Relaxed surfaces of B2O3 (Cc)

Miller indices refer to the conventional cell with roughly a = 4.5 Å, b = 7.9 Å, c = 8.2 Å, beta = 90.0°. A slab's termination, or an adsorbate's site, needn't be the most stable one. Unless it was free, the lattice is the bulk crystal's, which may come from another functional.

A (010) slab (24 B and 36 O atoms), relaxed in r2SCAN:
60
Lattice="4.4989 0 0 -0.0533 8.1719 0 0 0 25.1146" pbc="T T F"
O 4.285 6.33 6.373
O 2.047 6.947 6.356
B 2.993 6.002 6.652
B 0.805 6.94 6.936
O 2.68 4.776 7.085
O 2.488 1.345 7.953
B 2.246 3.932 8.047
O 0.816 7.73 8.109
O 0.981 3.513 8.178
B 2.224 0.081 8.272
O 3.212 3.397 8.922
O 3.051 7.437 8.879
B 2.933 1.931 9.207
B 0.152 3.99 9.226
B 4.267 7.988 9.322
O 0.244 5.365 9.369
O 4.289 1.27 9.509
O 2.069 1.63 10.271
B 0.735 1.886 10.539
O 0.335 7.41 10.53
O 0.392 3.318 10.57
B 0.701 5.919 10.59
O 2.05 5.699 10.913
O 4.303 5.369 11.711
O 0.269 1.286 11.841
B 4.39 3.906 11.878
B 2.921 5.986 11.939
B 0.041 7.98 11.94
O 3.164 3.376 12.225
O 3.14 7.493 12.207
O 0.917 3.407 12.907
O 0.887 7.462 12.89
B 0.699 1.9 13.176
B 2.318 3.894 13.174
B 2.114 7.992 13.236
O 2.492 5.372 13.273
O 2.08 1.283 13.404
O 4.326 1.614 14.202
B 2.977 1.833 14.525
O 2.614 7.404 14.545
O 2.611 3.325 14.584
B 2.958 5.972 14.575
O 4.292 5.716 14.843
O 2.013 5.356 15.606
O 2.52 1.279 15.745
B 2.044 3.902 15.792
B 0.657 6.017 15.908
B 2.375 8.076 15.889
O 0.828 3.352 16.236
O 0.936 7.483 16.192
B 4.447 4.167 16.843
O 3.203 7.599 16.936
O 3.092 3.644 17.005
B -0.03 8.018 17.068
O 0.212 5.431 17.162
O 0.457 0.69 18.03
B 3.081 2.855 18.178
B 0.77 1.916 18.463
O 2.062 2.244 18.742
O 4.323 2.861 18.759

A (023) slab (40 B and 60 O atoms), relaxed in r2SCAN with the first 34 atoms held:
100
Lattice="4.4989 0 0 2.1962 14.4303 0 0 0 24.7279" pbc="T T F"
B 2.351 14.197 10.424
O 5.435 14.147 10.979
O 2.573 10.548 11.08
B 2.216 0.842 11.168
O 4.938 7.138 11.227
O 0.98 0.281 11.403
O 2.599 3.772 11.382
B 3.028 11.982 11.35
B 4.439 8.531 11.494
B 3.005 5.219 11.619
O 4.355 12.057 11.732
O 3.202 8.513 12.102
B 5.227 13.076 12.06
B 2.378 9.612 12.231
O 4.382 5.094 12.303
O 2.715 1.591 12.373
B 5.304 6.274 12.385
O 2.106 12.482 12.421
O 2.132 5.89 12.452
O 5.461 9.111 12.477
B 2.405 3.034 12.669
O 0.989 2.984 13.225
O 4.822 13.815 13.325
B 4.466 4.11 13.413
O 2.688 10.406 13.472
B 3.081 0.819 13.595
O 3.229 3.548 13.648
O 4.849 7.04 13.627
B 2.19 11.798 13.739
B 5.254 8.486 13.864
O 4.408 0.894 13.977
B 0.782 1.913 14.305
O 5.452 11.781 14.347
B 4.627 12.879 14.476
O 0.114 0.735 6.752
B 2.186 5.824 6.842
O 1.752 4.528 6.882
O 3.525 6.113 6.863
O 1.277 6.833 6.872
O 3.207 2.626 6.997
O 4.55 11.855 6.982
B 4.365 1.985 7.162
B 5.023 13.029 7.444
B 4.549 6.747 7.471
B 2.21 3.412 7.582
O 4.26 14.102 7.714
B 2.846 14.283 7.733
O 1.996 13.055 7.786
O 4.924 9.621 7.889
O 0.941 2.557 8.017
B 4.556 10.976 8.104
O 4.442 7.246 8.777
O 3.103 10.901 8.755
B 2.129 12.013 8.94
O 2.705 3.901 8.985
B 5.298 9.087 9.076
O 0.3 0.554 9.156
O 5.344 11.579 9.171
B 0.785 1.935 9.389
B 2.224 5.095 9.536
O 2.075 8.815 9.478
O 0.947 5.349 9.602
B 2.972 9.845 9.81
B 4.595 6.452 9.924
O 2.182 1.817 10.024
O 2.676 12.781 10.116
O 4.433 2.676 10.221
B 3.099 2.972 10.158
O 4.349 9.262 10.174
O 3.192 5.808 10.272
O 4.971 4.855 14.592
O 2.103 8.367 14.565
O 2.139 1.283 14.659
O 4.376 9.157 14.673
B 3.043 9.538 14.668
O 3.221 12.4 14.709
B 4.601 6.305 14.939
O 3.151 6.172 15.399
O 4.891 2.608 15.55
B 2.125 7.425 15.787
O 2.677 10.333 15.826
O 4.943 13.621 15.758
B 0.661 4.148 15.942
O 5.381 6.828 15.937
B 2.302 0.74 16.094
B 3.038 11.66 16.084
B 3.027 4.993 16.245
O 1.937 4.266 16.427
B 4.572 1.532 16.466
B 5.403 12.546 16.57
O 1.07 0.689 16.749
O 3.31 1.319 16.84
O 4.159 4.522 16.814
O 2.692 8.057 16.891
O 4.408 11.603 16.863
O 2.162 12.384 16.926
B 2.405 9.282 17.425
B 4.506 10.297 17.667
O 5.607 9.627 17.758
O 3.344 9.955 18.215

A (100) slab (40 B and 60 O atoms), relaxed in r2SCAN with the first 40 atoms held:
100
Lattice="7.929 0 0 0 8.172 0 0 0 25.2579" pbc="T T F"
O 5.06 1.425 10.827
O 0.355 1.752 10.828
O 2.869 5.511 10.827
O 7.574 5.838 10.828
B 2.686 4.037 10.9
B 5.243 8.123 10.9
B 5.342 4.04 11.089
B 2.587 8.126 11.089
O 2.707 1.431 11.293
O 5.222 5.517 11.293
O 3.985 3.465 11.396
O 3.944 7.551 11.396
B 1.381 2.053 11.703
B 6.548 6.139 11.703
B 4.042 2.018 11.752
B 3.887 6.104 11.752
O 1.651 3.548 11.92
O 6.321 3.519 11.91
O 1.608 7.605 11.91
O 6.277 7.634 11.92
O 1.096 1.41 13.076
O 4.32 1.737 13.077
B 6.651 4.022 13.15
O 6.833 5.496 13.076
O 3.609 5.823 13.077
B 1.278 8.108 13.15
B 1.378 4.025 13.338
B 6.551 8.111 13.338
O 6.671 1.416 13.543
O 1.258 5.502 13.543
O 0.021 3.45 13.645
O 7.908 7.536 13.645
B 0.077 2.003 14.002
B 5.345 2.038 13.952
B 2.584 6.124 13.952
B 7.852 6.089 14.002
O 2.356 3.504 14.159
O 5.616 3.534 14.169
O 2.313 7.62 14.169
O 5.573 7.59 14.159
O 2.934 1.323 6.665
O 4.005 3.321 6.707
O 4.995 5.409 6.665
O 3.924 7.407 6.707
B 5.106 4.08 6.892
B 2.823 8.166 6.892
B 3.811 2.12 7.311
B 4.118 6.206 7.311
O 6.258 3.518 7.366
O 1.671 7.604 7.366
O 4.379 1.736 8.509
O 3.55 5.823 8.509
O 1.115 1.354 8.621
B 6.661 4.083 8.57
O 6.813 5.44 8.621
B 1.268 8.169 8.57
O 0.078 3.422 9.014
O 7.851 7.508 9.014
O 6.703 1.425 9.08
O 1.226 5.511 9.08
B 6.691 0.049 9.17
B 1.238 4.135 9.17
B 5.343 2.093 9.432
B 2.586 6.179 9.432
B 0.208 1.964 9.451
B 7.721 6.05 9.451
O 2.328 3.527 9.646
O 5.601 7.613 9.646
O 5.625 3.53 9.672
O 2.304 7.616 9.672
O 5.144 1.41 15.33
O 0.316 1.739 15.342
O 2.785 5.496 15.33
O 7.613 5.825 15.342
B 2.545 3.96 15.443
B 5.384 8.046 15.443
B 5.189 4.058 15.534
B 2.74 8.144 15.534
O 2.836 1.335 15.813
O 5.093 5.421 15.813
O 3.932 3.403 15.85
O 3.997 7.489 15.85
B 4.062 1.96 16.173
B 3.867 6.046 16.173
B 1.085 2.266 16.351
O 1.605 3.537 16.423
B 6.844 6.352 16.351
O 6.324 7.623 16.423
O 6.161 3.513 16.605
O 1.768 7.599 16.605
O 0.954 1.551 17.605
O 4.558 1.918 17.578
O 6.975 5.637 17.605
O 3.371 6.004 17.578
B 1.359 0.308 17.72
B 6.57 4.394 17.72
B 5.541 2.782 17.751
B 2.388 6.868 17.751
O 6.165 3.529 18.739
O 1.764 7.615 18.739

A (130) slab (40 B and 60 O atoms), relaxed in r2SCAN with the first 40 atoms held:
100
Lattice="7.8268 0 0 -0.046 8.1719 0 0 0 25.6022" pbc="T T F"
O 2.403 0.551 11.143
O 5.611 0.609 11.148
O 2.35 4.608 11.111
O 5.567 4.694 11.112
B 2.666 6.105 11.234
B 5.223 6.139 11.244
B 0.14 2.019 11.336
B 5.324 2.054 11.377
O 0.062 4.639 11.638
O 0.098 0.524 11.68
O 3.938 6.413 11.676
O 6.635 2.655 11.786
B 6.655 4.129 11.981
B 1.504 0.043 12.056
B 1.268 4.125 12.065
B 6.566 0.039 12.162
O 1.622 6.742 12.176
O 6.291 6.732 12.163
O 4.321 2.329 12.288
O 1.161 2.647 12.272
O 1.732 0.616 13.427
O 6.351 0.559 13.422
O 6.298 4.615 13.39
O 1.688 4.702 13.391
B 1.344 6.147 13.523
B 6.614 6.113 13.513
B 4.088 2.027 13.615
B 1.445 2.062 13.656
O 4.009 4.646 13.917
O 4.046 0.531 13.959
O 0.059 6.421 13.954
O 2.756 2.662 14.065
B 5.452 0.051 14.334
B 2.776 4.136 14.26
B 5.216 4.132 14.344
B 2.687 0.047 14.441
O 2.412 6.74 14.442
O 5.57 6.75 14.455
O 0.441 2.337 14.567
O 5.109 2.654 14.551
O 5.702 0.805 6.557
O 6.048 3.156 6.711
B 5.288 2.043 7.019
O -0.005 4.644 7.088
B 6.596 4.119 7.442
O 6.098 6.779 7.552
B 5.998 8.141 7.581
O 4.173 2.245 7.755
O 1.009 2.627 7.81
B 0.895 3.938 7.824
O 6.158 4.635 8.723
O 6.208 0.574 8.813
O 1.617 4.72 8.802
B 6.443 6.197 8.799
O 1.647 0.595 8.867
B 1.288 1.931 9.046
B 3.943 1.994 9.101
B 1.193 6.018 9.247
O -0.035 6.442 9.221
O 3.952 0.511 9.43
O 3.928 4.648 9.359
O 2.695 2.652 9.568
B 2.739 4.069 9.735
B 2.507 0.103 9.834
B 5.352 0.057 9.79
B 5.125 4.113 9.782
O 2.275 6.696 9.874
O 5.501 6.751 9.888
O 0.344 2.323 10.024
O 5.042 2.649 9.989
O 2.366 0.515 15.718
O 5.777 0.669 15.652
O 2.423 4.622 15.654
O 5.656 4.726 15.675
B 2.729 6.08 15.824
B 5.299 6.173 15.826
B 5.51 2.098 15.898
B 0.317 2.255 15.934
O 3.985 6.439 16.262
O 6.76 2.744 16.362
B 1.328 8.022 16.365
O 0.155 0.484 16.491
O 0.158 4.791 16.553
O 6.309 6.787 16.649
B 6.667 4.235 16.746
O 1.601 6.717 16.735
B 6.566 8.137 16.669
O 1.32 2.663 16.768
B 1.536 4.017 16.807
O 4.53 2.152 16.977
B 0.838 5.626 17.684
B 4.775 1.262 17.926
O 6.067 0.529 17.985
O 6.124 4.577 18.008
O 1.848 4.71 17.985
B 6.492 5.797 18.529
O -0.025 6.202 18.609
B 5.192 7.811 18.833
O 4.143 0.51 18.903
O 5.5 6.589 19.194
